Relaxed surfaces of InAl3N4 (P-43m)

Miller indices refer to the conventional cell with roughly a = 4.5 Å. A slab's termination, or an adsorbate's site, needn't be the most stable one. Unless it was free, the lattice is the bulk crystal's, which may come from another functional.

A (110) slab (12 Al, 4 In and 16 N atoms), relaxed in r2SCAN with the first 16 atoms held:
32
Lattice="4.5233 0 0 0 6.3969 0 0 0 25.6584" pbc="T T F"
N 1.218 3.198 10.368
Al 2.262 1.599 10.492
Al 2.262 4.798 10.492
N 1.218 0 10.616
Al 0 0 12.092
N 3.305 1.475 12.092
In 0 3.198 12.092
N 3.305 4.922 12.092
N 1.218 0 13.567
Al 2.262 1.599 13.691
Al 2.262 4.798 13.691
N 1.218 3.198 13.815
In 0 0 15.29
N 3.305 1.723 15.29
Al 0 3.198 15.29
N 3.305 4.674 15.29
N 1.487 0 7.201
N 1.153 3.198 7.375
Al 2.087 1.66 7.526
Al 2.087 4.737 7.526
In 0.02 0 8.786
N 3.341 1.731 8.908
Al 0.002 3.198 8.859
N 3.341 4.666 8.908
N 1.222 3.198 16.799
Al 2.267 1.62 16.921
Al 2.267 4.777 16.921
N 1.248 0 17.047
Al 4.328 0 18.242
N 3.353 1.481 18.435
N 3.353 4.916 18.435
In 4.423 3.198 18.47

A (110) slab (24 Al, 8 In and 32 N atoms), relaxed in r2SCAN:
64
Lattice="6.3969 0 0 0 9.0466 0 0 0 27.1339" pbc="T T F"
N 5.548 3.681 7.411
N 5.548 8.204 7.411
Al 6.069 2.033 7.829
Al 6.069 6.556 7.829
In 3.339 4.512 8.478
In 3.339 9.036 8.478
N 1.313 1.158 8.677
N 1.313 5.681 8.677
Al 6.275 4.415 8.942
Al 6.275 8.939 8.942
N 4.938 1.211 9.04
N 4.938 5.735 9.04
Al 1.603 2.23 10.304
Al 1.603 6.753 10.304
N 6.391 3.228 10.36
N 3.15 3.362 10.365
N 6.391 7.751 10.36
N 3.15 7.886 10.365
Al 4.726 2.294 10.485
Al 4.726 6.817 10.485
Al 3.162 0.01 11.914
N 1.71 1.229 11.926
Al 3.162 4.533 11.914
N 1.71 5.752 11.926
In 6.378 0.03 12.016
N 4.631 1.22 12.046
In 6.378 4.554 12.016
N 4.631 5.743 12.046
N 3.172 3.317 13.401
N 3.172 7.841 13.401
Al 1.573 2.276 13.52
Al 1.573 6.799 13.52
Al 4.772 2.276 13.614
Al 4.772 6.799 13.614
N 6.37 3.317 13.733
N 6.37 7.841 13.733
In 3.179 0.03 15.118
N 1.433 1.22 15.088
In 3.179 4.554 15.118
N 1.433 5.743 15.088
Al 6.361 0.01 15.22
N 4.909 1.229 15.208
Al 6.361 4.533 15.22
N 4.909 5.752 15.208
Al 1.528 2.294 16.649
Al 1.528 6.817 16.649
Al 4.801 2.23 16.83
N 3.193 3.228 16.774
N 6.349 3.362 16.769
Al 4.801 6.753 16.83
N 3.193 7.751 16.774
N 6.349 7.886 16.769
N 1.739 1.211 18.094
N 1.739 5.735 18.094
Al 3.076 4.415 18.192
Al 3.076 8.939 18.192
N 4.512 1.158 18.457
N 4.512 5.681 18.457
In 0.14 4.512 18.656
In 0.14 9.036 18.656
Al 2.871 2.033 19.305
Al 2.871 6.556 19.305
N 2.349 3.681 19.723
N 2.349 8.204 19.723

A (331) slab (30 Al, 10 In and 40 N atoms), relaxed in r2SCAN with the first 31 atoms held:
80
Lattice="6.3969 0 0 3.1985 13.9418 0 0 0 24.9967" pbc="T T F"
Al 3.198 2.935 10.563
In 6.397 2.935 10.563
Al 4.798 9.906 10.563
Al 7.996 9.906 10.563
N 6.397 13.322 11.241
N 1.723 6.152 11.321
N 4.674 6.152 11.321
N 3.198 13.265 11.482
Al 1.599 0.367 11.6
Al 4.798 0.367 11.6
Al 3.198 7.338 11.6
In 6.397 7.338 11.6
N 3.198 3.783 12.278
N 4.674 10.555 12.359
N 8.12 10.555 12.359
N 6.397 3.726 12.519
Al 1.599 4.77 12.638
Al 4.798 4.77 12.638
Al 3.198 11.74 12.638
In 6.397 11.74 12.638
N 3.198 8.185 13.316
N 1.475 1.015 13.396
N 4.922 1.015 13.396
N 6.397 8.128 13.557
In 3.198 2.201 13.676
Al 6.397 2.201 13.676
Al 4.798 9.172 13.676
Al 7.996 9.172 13.676
N 1.475 5.418 14.434
N 4.922 5.418 14.434
N 3.198 12.588 14.354
N 1.484 2.571 7.304
N 4.913 2.571 7.304
In 3.198 3.589 7.412
Al 6.397 3.445 7.681
N 4.908 6.932 8.28
N 7.886 6.932 8.28
N 3.198 0.088 8.448
N 6.397 0.322 8.414
Al 1.648 1.112 8.473
Al 4.749 1.112 8.473
In 3.198 8 8.495
Al 6.397 7.823 8.685
N 6.397 4.578 9.179
In 3.198 12.407 9.303
N 3.198 4.477 9.393
N 4.944 11.318 9.427
N 7.85 11.318 9.427
Al 1.625 5.519 9.483
Al 4.772 5.519 9.483
Al 6.397 12.452 9.475
N 6.397 8.915 10.204
N 1.741 1.79 10.367
N 4.656 1.79 10.367
N 3.198 8.859 10.45
N 6.397 12.565 14.632
Al 6.397 6.606 14.737
Al 4.765 13.584 14.692
Al 8.029 13.584 14.692
In 3.198 6.634 14.789
N 6.397 2.986 15.456
Al 1.538 3.948 15.511
Al 4.859 3.948 15.511
N 4.935 9.852 15.489
N 7.859 9.852 15.489
N 3.198 3.116 15.841
Al 6.397 11.019 15.795
In 3.198 10.999 15.853
N 1.668 0.395 16.507
N 4.729 0.395 16.507
Al 3.198 1.349 16.533
N 6.397 7.349 16.454
Al 4.859 8.311 16.527
Al 7.935 8.311 16.527
N 3.198 7.628 16.7
In 6.397 1.675 17.421
N 6.397 11.837 17.496
Al 4.844 12.766 17.526
Al 7.949 12.766 17.526
N 3.198 12.08 17.723

A (221) slab (21 Al, 7 In and 28 N atoms), relaxed in r2SCAN with the first 21 atoms held:
56
Lattice="6.3969 0 0 3.1985 9.5954 0 0 0 24.605" pbc="T T F"
N 3.198 8.037 10.419
Al 4.798 9.062 10.65
Al 7.996 9.062 10.65
N 4.674 5.248 10.998
N 8.12 5.248 10.998
Al 3.198 6.397 11.404
In 6.397 6.397 11.404
N 3.198 2.789 11.693
N 6.397 2.707 11.927
Al 1.599 3.732 12.158
Al 4.798 3.732 12.158
N 4.674 9.513 12.506
N 8.12 9.513 12.506
In 3.198 1.066 12.912
Al 6.397 1.066 12.912
N 3.198 7.054 13.201
N 6.397 6.971 13.435
Al 4.798 7.996 13.666
Al 7.996 7.996 13.666
N 1.475 4.182 14.013
N 4.922 4.182 14.013
N 3.198 9.523 7.305
N 6.397 9.12 7.406
Al 1.659 0.334 7.83
Al 4.738 0.334 7.83
In 3.198 7.506 8.015
N 4.924 6.44 8.239
N 7.869 6.44 8.239
Al 6.397 7.512 8.389
N 3.198 3.779 8.91
N 6.397 4.006 8.883
Al 1.644 4.808 9.084
Al 4.753 4.808 9.084
N 1.739 1.021 9.565
N 4.658 1.021 9.565
Al 3.198 2.186 9.843
In 6.397 2.18 9.79
N 6.397 8.165 10.271
In 3.198 5.304 14.328
Al 6.397 5.302 14.343
N 6.397 1.648 14.811
N 3.198 1.649 15.023
Al 1.55 2.633 15.197
Al 4.847 2.633 15.197
N 4.876 8.505 15.519
N 7.918 8.505 15.519
Al 6.397 9.516 15.607
N 6.397 6.01 16.341
Al 4.808 6.942 16.413
Al 7.986 6.942 16.413
In 6.397 0.166 16.552
N 3.198 6.03 16.643
N 1.73 3.238 16.969
N 4.667 3.238 16.969
Al 3.198 4.192 17.124
In 6.397 4.122 17.45

A (111) slab (12 Al, 4 In and 16 N atoms), relaxed in r2SCAN with the first 16 atoms held:
32
Lattice="6.3969 0 0 3.1985 5.5399 0 0 0 22.878" pbc="T T F"
N 6.397 1.99 9.782
N 4.922 4.545 9.782
N 7.872 4.545 9.782
N 3.198 1.847 9.984
In 0 0 10.485
Al 3.198 0 10.485
Al 1.599 2.77 10.485
Al 4.798 2.77 10.485
N 3.198 0.143 12.393
N 1.723 2.698 12.393
N 4.674 2.698 12.393
N 0 0 12.595
Al 1.599 0.923 13.097
Al 4.798 0.923 13.097
Al 3.198 3.693 13.097
In 6.397 3.693 13.097
N 1.44 0.831 7.399
N 4.957 0.831 7.399
In 3.198 1.847 7.403
N 6.397 3.693 7.434
N 3.198 3.877 7.399
Al 6.397 1.875 7.839
Al 4.822 4.602 7.839
Al 7.972 4.602 7.839
N 1.538 0.888 15.068
N 4.858 0.888 15.068
N 3.198 3.763 15.068
Al 6.397 1.803 15.449
Al 4.76 4.638 15.449
Al 8.034 4.638 15.449
N 6.397 3.693 15.483
In 3.198 1.847 16.437
